Relaxed surfaces of Zn2V2O7 (C2/m)

Miller indices refer to the conventional cell with roughly a = 6.8 Å, b = 8.4 Å, c = 5.0 Å, beta = 106.5°. A slab's termination, or an adsorbate's site, needn't be the most stable one. Unless it was free, the lattice is the bulk crystal's, which may come from another functional.

A (110) slab (21 O, 6 V and 6 Zn atoms), relaxed in r2SCAN:
33
Lattice="4.9833 0 0 0.8078 5.2642 0 0 0 28.9027" pbc="T T F"
O 2.295 1.823 7.24
O 4.944 4.773 7.396
Zn 0.895 3.097 7.896
V 3.386 0.862 8.116
O 4.559 1.887 8.868
O 2.424 0.213 9.429
O 1.541 3.386 9.74
V 2.462 4.489 10.637
Zn 5.065 2.204 10.888
O 0.716 0.391 11.449
O 3.827 3.751 11.44
O 1.319 3.181 12.314
O 3.487 1.26 12.439
Zn 5.02 4.703 12.862
V 2.581 2.431 13.246
O 3.536 3.511 14.134
O 1.684 1.554 14.451
O 5.623 4.861 14.769
V 0.787 0.677 15.656
Zn 4.139 3.669 16.04
O 4.864 1.848 16.463
O 2.856 5.191 16.589
O 2.652 2.717 17.453
O 5.332 4.621 17.463
Zn 3.286 0.904 18.014
V 1.713 3.883 18.266
O 2.634 4.986 19.163
O 0.943 2.895 19.474
O 3.791 1.221 20.035
V 4.964 2.245 20.787
Zn 2.472 0.011 21.007
O 4.215 3.599 21.507
O 1.073 1.285 21.663

A (110) slab (28 O, 8 V and 8 Zn atoms), relaxed in r2SCAN with the first 14 atoms held:
44
Lattice="4.9833 0 0 0.8078 5.2642 0 0 0 33.9324" pbc="T T F"
O 3.498 3.522 14.176
O 1.684 1.554 14.451
O 5.661 4.85 14.727
V 0.789 0.665 15.657
Zn 4.175 3.701 16.035
O 4.853 1.871 16.413
O 2.916 5.238 16.593
O 5.435 4.688 17.339
O 2.69 2.79 17.52
Zn 3.368 0.961 17.897
V 1.771 3.997 18.275
O 2.69 5.076 19.205
O 0.876 3.108 19.481
O 4.045 1.14 19.757
O 2.364 1.896 7.238
O 5.008 4.845 7.406
Zn 0.96 3.167 7.897
V 3.452 0.939 8.122
O 4.626 1.963 8.877
O 2.486 0.301 9.435
O 1.631 3.451 9.729
V 2.535 4.554 10.632
Zn 5.107 2.256 10.898
O 3.897 3.827 11.436
O 0.77 0.44 11.454
O 1.364 3.215 12.3
O 3.541 1.322 12.439
Zn 5.106 4.777 12.816
V 2.588 2.447 13.265
V 4.955 2.215 20.668
Zn 3.245 5.149 21.116
O 4.002 3.34 21.494
O 1.196 1.447 21.632
O 3.646 0.835 22.497
O 1.79 4.222 22.478
Zn 2.436 2.406 23.035
V 0.025 0.108 23.3
O 0.929 1.211 24.204
O 5.057 4.361 24.497
O 2.917 2.699 25.055
V 4.092 3.723 25.811
Zn 1.6 1.495 26.035
O 3.343 5.081 26.526
O 5.179 2.766 26.694
